Relaxed surfaces of Er4PdTe3 (Cmmm)

Miller indices refer to the conventional cell with roughly a = 8.6 Å, b = 12.0 Å, c = 4.2 Å. A slab's termination, or an adsorbate's site, needn't be the most stable one. Unless it was free, the lattice is the bulk crystal's, which may come from another functional.

A (201) slab (16 Er, 4 Pd and 12 Te atoms), relaxed in r2SCAN+rVV10:
32
Lattice="8.5145 0 0 -0.0604 8.5143 0 0 0 24.6969" pbc="T T F"
Te 5.255 0.97 7.52
Te 0.932 5.262 7.52
Te 0.972 0.978 7.809
Pd 5.225 5.262 7.949
Er 7.239 3.225 8.02
Er 7.177 7.228 8.037
Er 3.174 7.261 8.02
Er 3.228 3.251 8.254
Er 5.16 5.196 10.612
Er 5.237 1.255 10.736
Er 1.218 5.246 10.736
Pd 3.213 3.236 10.9
Te 7.498 3.251 10.94
Te 3.198 7.52 10.94
Te 7.457 7.51 10.941
Er 1.275 1.284 11.001
Er 3.189 3.212 13.696
Te 5.481 1.245 13.757
Pd 1.252 1.261 13.797
Te 1.206 5.49 13.757
Te 5.461 5.5 13.756
Er 7.742 3.241 13.961
Er 3.187 7.765 13.961
Er 7.759 7.814 14.085
Er 1.237 1.246 16.443
Er 5.74 1.271 16.677
Er 1.23 5.749 16.677
Er 5.742 5.783 16.66
Pd 7.694 7.748 16.747
Te 3.493 3.518 16.888
Te 7.724 3.526 17.177
Te 3.472 7.749 17.177

A (010) slab (12 Er, 3 Pd and 9 Te atoms), relaxed in r2SCAN+rVV10 with the first 8 atoms held:
24
Lattice="4.1213 0 0 0 8.7192 0 0 0 30.5555" pbc="T T F"
Pd 2.061 0 13.682
Er 0 1.865 13.682
Te 2.061 4.36 13.682
Er 0 6.854 13.682
Er 2.061 0 16.532
Te 0 2.18 16.703
Te 0 6.539 16.703
Er 2.061 4.36 16.874
Te 2.061 0 7.653
Er 0 2.464 7.69
Pd 2.061 4.36 7.673
Er 0 6.255 7.69
Er 2.061 4.36 10.413
Te 0 2.183 10.669
Te 0 6.536 10.669
Er 2.061 0 10.808
Te 2.061 0 19.621
Pd 2.061 4.36 19.685
Er 0 2.503 19.787
Er 0 6.216 19.787
Er 2.061 4.36 22.335
Er 2.061 0 22.512
Te 0 2.13 23.072
Te 0 6.59 23.072

A (110) slab (16 Er, 4 Pd and 12 Te atoms), relaxed in r2SCAN+rVV10:
32
Lattice="7.4506 0 0 0 8.2426 0 0 0 29.4214" pbc="T T F"
Te 3.626 4.207 7.535
Te 7.401 1.854 7.787
Er 2.469 2.145 9.356
Er 5.866 3.875 9.52
Er 2.947 6.158 9.611
Er 5.969 0.153 9.792
Te 1.101 4.18 11.081
Te 1.224 8.221 11.145
Pd 4.803 2.089 11.23
Pd 5.028 6.138 11.172
Er 3.735 4.179 12.7
Er 3.823 8.226 12.696
Er 7.221 2.074 12.845
Er 7.202 6.22 12.821
Te 6.092 0.024 14.737
Te 2.363 2.078 14.676
Te 6.056 4.145 14.684
Te 2.334 6.2 14.745
Er 4.946 2.098 16.6
Er 4.927 6.195 16.576
Er 0.962 0.057 16.721
Er 0.874 4.105 16.725
Pd 7.12 2.016 18.249
Pd 7.345 6.21 18.191
Te 3.596 0.058 18.34
Te 3.474 4.1 18.276
Er 6.179 4.274 19.63
Er 1.75 2.036 19.81
Er 6.282 7.996 19.902
Er 2.228 6.267 20.066
Te 4.747 5.975 21.634
Te 1.072 0.086 21.886

A (150) slab (40 Er, 10 Pd and 30 Te atoms), relaxed in r2SCAN+rVV10:
80
Lattice="8.2426 0 0 0 22.6199 0 0 0 26.9248" pbc="T T F"
Te 4.127 11.105 7.446
Te 6.185 22.273 7.67
Er 4.295 19.996 8.346
Er 8.062 19.984 8.344
Te 4.137 6.9 8.509
Te 8.234 6.96 8.491
Er 2.135 9.245 8.63
Er 6.118 9.255 8.632
Pd 2.067 18.334 8.716
Pd 6.171 18.188 8.894
Er 0.035 16.504 9.442
Er 4.081 16.475 9.458
Te 0.037 2.914 9.649
Te 4.089 2.93 9.674
Er 2.048 5.096 9.656
Er 6.2 5.06 9.654
Te 2.029 14.194 10.04
Te 6.208 14.229 10.041
Er 4.126 11.91 10.421
Er 6.181 0.852 10.494
Er 0.001 11.812 10.701
Er 2.062 1.052 11.009
Te 0.041 21.353 11.082
Te 4.08 21.358 11.085
Pd 2.122 10.017 11.16
Pd 6.118 10.012 11.163
Er 2.063 19.102 11.264
Er 4.109 8.096 11.55
Er 0.01 8.254 11.518
Er 6.176 19.138 11.488
Te 6.197 5.845 12.444
Te 0.019 17.15 12.385
Te 4.098 17.143 12.392
Te 2.043 5.831 12.457
Er 4.13 3.389 12.92
Er 8.232 3.375 12.917
Er 2.054 15.042 13.065
Er 6.187 15.057 13.061
Pd 6.181 1.561 13.299
Te 4.12 12.905 13.384
Te 8.241 12.943 13.541
Pd 2.06 1.666 13.626
Er 2.065 10.79 13.864
Er 6.176 10.805 13.859
Er 0.008 22.459 14.005
Er 4.11 22.473 14.007
Te 4.14 8.698 14.54
Te 8.22 8.704 14.533
Te 2.076 20.002 14.481
Te 6.164 20.017 14.468
Er 2.055 6.709 15.437
Er 4.131 17.593 15.406
Er 8.231 17.752 15.375
Er 6.185 6.745 15.661
Te 4.162 4.495 15.843
Te 8.201 4.49 15.84
Pd 1.997 15.836 15.762
Pd 6.243 15.83 15.765
Er 6.184 2.176 15.916
Er 4.123 14.036 16.223
Er 2.06 2.376 16.431
Er 0.005 13.937 16.504
Te 2.087 11.618 16.884
Te 6.15 11.654 16.885
Te 4.158 0.314 17.275
Te 8.211 0.298 17.251
Er 2.079 20.787 17.271
Er 6.169 20.752 17.269
Er 4.156 9.344 17.483
Er 8.202 9.373 17.467
Pd 2.049 7.66 18.031
Pd 6.188 7.514 18.209
Er 1.997 16.592 18.293
Er 6.257 16.603 18.295
Te 0.016 18.948 18.416
Te 4.113 18.888 18.434
Er 0.174 5.852 18.579
Er 3.941 5.864 18.581
Te 2.063 3.574 19.255
Te 0.006 14.742 19.479

A (041) slab (40 Er, 10 Pd and 30 Te atoms), relaxed in r2SCAN+rVV10:
80
Lattice="8.7192 0 0 0 20.4397 0 0 0 27.4625" pbc="T T F"
Te 0 19.035 7.706
Pd 0 8.703 7.845
Er 4.36 3.377 8.119
Er 0 13.691 8.174
Te 2.133 5.249 8.559
Te 6.586 5.249 8.559
Te 2.327 15.416 8.562
Te 6.392 15.416 8.562
Er 2.227 0.163 9.039
Er 6.493 0.163 9.039
Er 1.734 10.382 9.08
Er 6.985 10.382 9.08
Er 0 6.864 9.886
Pd 4.36 1.63 10.017
Er 0 16.935 9.962
Te 4.36 11.7 10.091
Er 4.36 16.872 10.135
Te 0 1.743 10.221
Pd 0 12.05 10.204
Er 4.36 6.43 10.301
Er 2.443 3.375 11.23
Er 6.276 3.375 11.23
Er 2.004 13.638 11.211
Er 6.715 13.638 11.211
Te 2.209 8.379 11.274
Te 6.51 8.379 11.274
Te 2.191 18.615 11.255
Te 6.528 18.615 11.255
Er 4.36 0.046 12.255
Er 0 10.276 12.326
Pd 0 15.191 12.375
Pd 4.36 4.916 12.544
Te 0 5.027 12.537
Te 4.36 15.199 12.59
Er 0 20.235 12.622
Er 4.36 9.951 12.722
Te 2.18 1.538 13.731
Te 6.539 1.538 13.731
Te 2.18 11.758 13.731
Te 6.539 11.758 13.731
Er 1.797 16.873 13.687
Er 6.923 16.873 13.687
Er 2.563 6.643 13.776
Er 6.156 6.643 13.776
Er 0 13.564 14.74
Er 4.36 3.281 14.84
Te 0 8.317 14.872
Te 4.36 18.489 14.926
Pd 0 18.6 14.919
Pd 4.36 8.325 15.088
Er 4.36 13.24 15.137
Er 0 3.03 15.208
Te 2.169 4.9 16.208
Te 6.55 4.9 16.208
Te 2.151 15.137 16.189
Te 6.569 15.137 16.189
Er 1.916 20.141 16.232
Er 6.803 20.141 16.232
Er 2.355 9.878 16.252
Er 6.364 9.878 16.252
Te 4.36 1.333 17.242
Er 0 17.086 17.162
Er 0 6.644 17.328
Pd 4.36 11.466 17.258
Pd 0 1.446 17.445
Te 0 11.816 17.371
Er 4.36 6.581 17.501
Er 4.36 16.652 17.577
Er 2.133 2.912 18.423
Er 6.586 2.912 18.423
Er 2.625 13.133 18.382
Er 6.094 13.133 18.382
Te 2.033 8.1 18.9
Te 6.687 8.1 18.9
Te 2.226 18.266 18.904
Te 6.493 18.266 18.904
Er 4.36 9.824 19.288
Er 0 20.138 19.343
Pd 4.36 14.813 19.617
Te 4.36 4.48 19.757

A (311) slab (40 Er, 10 Pd and 30 Te atoms), relaxed in r2SCAN+rVV10:
80
Lattice="8.5145 0 0 -3.869 21.8823 0 0 0 26.9329" pbc="T T F"
Te 1.431 20.179 7.544
Te -2.836 20.264 7.806
Te 7.497 5.419 8.408
Er 3.537 18.366 8.418
Te -2.859 16.213 8.496
Er 5.002 7.175 8.555
Er 1.384 7.293 8.732
Er -0.678 18.426 8.683
Pd 3.227 5.326 8.944
Pd 1.405 16.322 8.923
Er 1.159 3.569 9.536
Er 3.41 14.505 9.512
Er 5.332 3.62 9.572
Te 1.366 12.291 9.577
Er -0.699 14.472 9.565
Te 3.277 1.441 9.688
Te 5.586 12.289 9.896
Te 7.501 1.429 9.965
Er 1.396 21.138 10.414
Er 3.287 10.121 10.541
Er -2.597 21.16 10.75
Er -0.662 10.319 10.9
Pd 1.263 8.31 11.135
Te 5.59 8.291 11.239
Pd -0.638 19.203 11.219
Te 3.603 19.178 11.246
Er -0.705 6.309 11.532
Er 3.223 6.287 11.54
Er 1.307 17.172 11.463
Er -2.661 17.162 11.592
Te 1.23 4.138 12.403
Te 5.543 4.15 12.437
Te -0.674 15.066 12.419
Te 3.602 15.059 12.368
Er 3.218 1.917 12.79
Er 1.323 12.858 12.767
Er 7.806 1.929 13.106
Er 5.854 12.891 13.122
Pd 1.235 0.034 13.466
Te 5.492 0.034 13.466
Pd -0.7 10.975 13.466
Te 3.558 10.975 13.466
Er 1.261 9.058 13.811
Er -0.691 20.02 13.827
Er 3.897 20.033 14.143
Er 5.792 9.092 14.166
Te -0.725 6.884 14.514
Te -2.629 17.811 14.53
Te 1.572 17.799 14.496
Te 3.513 6.891 14.565
Er 1.262 4.787 15.341
Er -0.695 15.641 15.401
Er 3.892 15.663 15.393
Er 5.808 4.777 15.47
Pd 7.753 2.747 15.714
Te 3.512 2.772 15.687
Te 1.525 13.659 15.694
Pd 5.853 13.64 15.798
Er -0.738 11.63 16.033
Er 1.198 0.789 16.183
Er 3.828 11.829 16.391
Er 5.719 0.811 16.519
Te 1.529 9.661 17.036
Te -0.386 20.52 16.968
Te 3.838 20.509 17.245
Er 3.705 7.445 17.421
Er -0.7 7.478 17.368
Te 5.749 9.658 17.356
Er 1.783 18.33 17.361
Er -2.558 18.38 17.397
Pd 5.71 5.627 18.009
Pd 3.888 16.624 17.988
Er 7.793 3.524 18.25
Er 5.731 14.657 18.201
Te 1.46 5.737 18.437
Er 2.113 14.775 18.378
Er 3.578 3.583 18.515
Te -0.382 16.53 18.525
Te 1.437 1.686 19.127
Te 5.684 1.77 19.389

A (150) slab (20 Er, 5 Pd and 15 Te atoms), relaxed in r2SCAN+rVV10 with the first 14 atoms held:
40
Lattice="4.1213 0 0 0 22.6199 0 0 0 26.2586" pbc="T T F"
Te 0 2.908 11.632
Te 2.061 14.217 11.632
Er 0 11.814 12.298
Er 2.061 0.853 12.378
Pd 2.061 10.016 12.796
Te 0 21.326 12.796
Er 2.061 19.18 13.214
Er 0 8.219 13.294
Te 2.061 5.815 13.961
Te 0 17.125 13.961
Er 0 3.411 14.627
Er 2.061 15.07 14.707
Pd 2.061 1.614 15.125
Te 0 12.924 15.125
Er 0 5.59 7.607
Te 0 15.331 7.798
Er 2.061 17.598 8.114
Pd 2.061 4.027 8.158
Er 0 2.252 8.724
Te 0 11.254 8.898
Er 2.061 13.42 8.862
Te 2.061 22.603 9.351
Er 0 20.296 9.949
Er 2.061 9.422 10.219
Te 0 7.152 10.278
Pd 2.061 18.44 10.535
Er 2.061 4.945 10.771
Er 0 16.557 10.913
Er 2.061 10.748 15.656
Er 0 22.395 15.795
Te 2.061 19.97 16.248
Te 0 8.685 16.565
Er 2.061 6.558 16.733
Er 0 17.727 16.869
Pd 2.061 15.923 17.34
Te 0 4.613 17.709
Er 2.061 2.232 17.782
Er 0 14.045 17.888
Te 2.061 11.981 18.463
Te 0 0.387 18.763

A (401) slab (24 Er, 6 Pd and 18 Te atoms), relaxed in r2SCAN+rVV10:
48
Lattice="11.1109 0 0 4.5398 10.1411 0 0 0 26.8413" pbc="T T F"
Te 8.685 2.157 7.4
Er 7.217 4.615 8.176
Te 1.624 1.01 8.615
Er 10.904 3.542 8.741
Pd 9.358 6.16 8.705
Er 7.687 8.456 8.799
Te 2.313 5.144 9.242
Te 10.116 10.094 9.296
Er 11.582 7.477 9.71
Er 3.936 2.547 9.955
Er 7.853 1.663 10.324
Pd 6.243 4.05 10.55
Te 14.107 9.097 10.513
Er 4.718 6.416 10.579
Er 8.545 5.56 11.216
Te 10.275 3.07 11.561
Te 6.996 8.16 11.626
Er 0.969 0.646 11.707
Er 12.845 4.479 12.344
Er 9.354 9.882 12.341
Pd 3.221 2.085 12.499
Te 11.048 7.148 12.558
Er 5.474 3.562 13.178
Te 7.281 1.133 13.327
Te 3.952 6.176 13.514
Er 13.584 8.817 13.663
Pd 0.202 0.129 14.343
Te 8.034 5.195 14.283
Er 9.735 2.465 14.497
Er 6.23 7.859 14.5
Er 2.435 1.597 15.134
Te 8.765 9.307 15.216
Te 12.072 4.234 15.28
Er 10.506 6.831 15.625
Er 6.748 0.532 16.262
Te 5.004 3.199 16.328
Pd 12.825 8.315 16.292
Er 3.234 5.87 16.518
Er 15.139 9.807 16.887
Er 7.516 4.842 17.131
Te 5.726 7.249 17.545
Te 8.892 2.208 17.599
Er 8.213 8.797 18.042
Er 11.383 3.853 18.1
Pd 9.626 6.334 18.136
Te 1.836 1.147 18.226
Er 11.911 7.656 18.666
Te 2.444 5.313 19.441

A (151) slab (24 Er, 6 Pd and 18 Te atoms), relaxed in r2SCAN+rVV10 with the first 19 atoms held:
48
Lattice="9.6441 0 0 0.4191 11.103 0 0 0 27.8794" pbc="T T F"
Te 8.764 1.563 11.695
Te 4.151 7.114 11.695
Er 5.628 2.232 12.129
Er 1.3 7.803 12.345
Pd 3.061 3.126 12.709
Te 8.093 8.678 12.709
Er 5.241 9.552 13.073
Er 0.494 4.02 13.289
Te 7.002 4.689 13.723
Te 2.39 10.241 13.723
Er 3.867 5.358 14.157
Er 9.183 10.929 14.373
Te 5.912 0.701 14.737
Pd 1.3 6.252 14.737
Er 3.061 1.575 15.1
Er 8.377 7.146 15.317
Te 0.21 2.264 15.75
Te 5.241 7.815 15.75
Er 2.105 8.484 16.184
Te 7.587 0.865 7.481
Te 1.98 2.475 8.373
Er 4.902 1.611 8.531
Pd 6.829 8.013 8.813
Er 8.776 2.998 9.167
Te 5.971 4.244 9.367
Er 4.389 9.09 9.485
Te 1.318 9.449 9.748
Er 7.833 10.258 10.005
Er 3.038 4.488 10.438
Te 9.83 5.552 10.434
Pd 4.818 0.085 10.765
Er 7.027 6.464 11.033
Er 2.19 0.857 11.137
Er 7.016 2.885 16.522
Pd 9.177 9.464 16.704
Te 4.153 3.865 16.799
Er 1.278 4.769 17.263
Er 6.542 10.161 17.297
Te 3.491 10.913 17.645
Te 8.036 5.388 18.035
Er 0.079 0.542 18.167
Er 5.154 6.227 18.217
Pd 7.032 1.161 18.713
Er 9.236 8.023 18.852
Er 4.416 1.995 19.117
Te 2.443 7.05 19.064
Te 1.441 2.905 19.797
Er 8.072 3.093 20

A (041) slab (20 Er, 5 Pd and 15 Te atoms), relaxed in r2SCAN+rVV10 with the first 12 atoms held:
40
Lattice="8.7192 0 0 -4.3596 10.2198 0 0 0 27.3248" pbc="T T F"
Er 0 10.197 12.375
Te 0 4.986 12.513
Pd 4.36 4.986 12.513
Er 4.36 9.995 12.651
Te 2.18 1.538 13.731
Te 6.539 1.538 13.731
Er -2.494 6.648 13.731
Er 2.494 6.648 13.731
Er 4.36 3.301 14.812
Te 0 8.31 14.949
Pd 4.36 8.31 14.949
Er 0 3.099 15.087
Te 4.36 8.725 7.749
Pd 0 8.653 7.793
Er 4.36 3.311 8.144
Te -2.089 5.098 8.581
Te 2.089 5.098 8.581
Er -1.95 10.194 8.971
Er 1.95 10.194 8.971
Er 0 6.861 9.786
Er 4.36 6.681 9.938
Pd 4.36 1.64 10.142
Te 0 1.633 10.211
Er 2.421 3.353 11.202
Er 6.298 3.353 11.202
Te -2.17 8.343 11.294
Te 2.17 8.343 11.294
Te 2.213 4.898 16.222
Te 6.506 4.898 16.222
Er -2.381 9.857 16.196
Er 2.381 9.857 16.196
Er 4.36 6.841 17.162
Pd 0 1.245 17.254
Te 4.36 1.534 17.396
Er 0 6.522 17.415
Er 1.775 2.823 18.324
Er 6.944 2.823 18.324
Te -2.096 7.996 18.924
Te 2.096 7.996 18.924
Er 4.36 9.813 19.301

A (311) slab (20 Er, 5 Pd and 15 Te atoms), relaxed in r2SCAN+rVV10 with the first 14 atoms held:
40
Lattice="8.5145 0 0 -1.9345 10.9412 0 0 0 26.3174" pbc="T T F"
Pd 1.295 8.223 11.136
Te 5.552 8.223 11.136
Er 3.248 6.272 11.466
Er -0.727 6.291 11.686
Te 1.265 4.128 12.301
Te 5.522 4.128 12.301
Er 3.257 1.965 12.917
Er 7.797 1.984 13.136
Pd 1.235 0.034 13.466
Te 5.492 0.034 13.466
Er 1.253 9.024 13.797
Er 5.792 9.043 14.016
Te -0.73 6.88 14.632
Te 3.527 6.88 14.632
Te 3.371 9.282 7.493
Te -0.897 9.355 7.78
Er 5.473 7.445 8.318
Te -0.925 5.307 8.482
Er 1.268 7.502 8.607
Pd 3.343 5.403 8.925
Er 1.229 3.531 9.47
Er 5.36 3.564 9.461
Te 3.305 1.415 9.739
Te 7.535 1.411 9.973
Er 3.348 10.179 10.391
Er -0.639 10.212 10.75
Er 1.244 4.709 15.343
Er 5.816 4.697 15.391
Te 3.447 2.727 15.823
Pd 7.801 2.712 15.796
Er 1.188 0.671 16.017
Er 5.792 0.88 16.384
Te 1.552 9.637 17.052
Te 5.771 9.621 17.26
Er 3.757 7.405 17.486
Er -0.635 7.467 17.478
Pd 5.857 5.689 18.008
Er 7.684 3.711 18.202
Er 4.098 3.884 18.479
Te 1.555 5.577 18.517
